Relaxed surfaces of La3Ni2Ge2 (Immm)

Miller indices refer to the conventional cell with roughly a = 4.2 Å, b = 4.3 Å, c = 17.4 Å. A slab's termination, or an adsorbate's site, needn't be the most stable one. Unless it was free, the lattice is the bulk crystal's, which may come from another functional.

A (001) slab (4 Ge, 6 La and 4 Ni atoms), relaxed in PBEsol:
14
Lattice="4.2583 0 0 0 4.2878 0 0 0 30.5851" pbc="T T F"
La 2.129 0 7.847
Ge 0 2.144 8.564
Ni 2.129 2.144 9.738
La 0 0 10.926
Ni 2.129 2.144 12.118
Ge 0 2.144 13.293
La 2.129 0 14.045
La 0 2.144 16.54
Ge 2.129 0 17.292
Ni 0 0 18.467
La 2.129 2.144 19.659
Ni 0 0 20.848
Ge 2.129 0 22.021
La 0 2.144 22.739
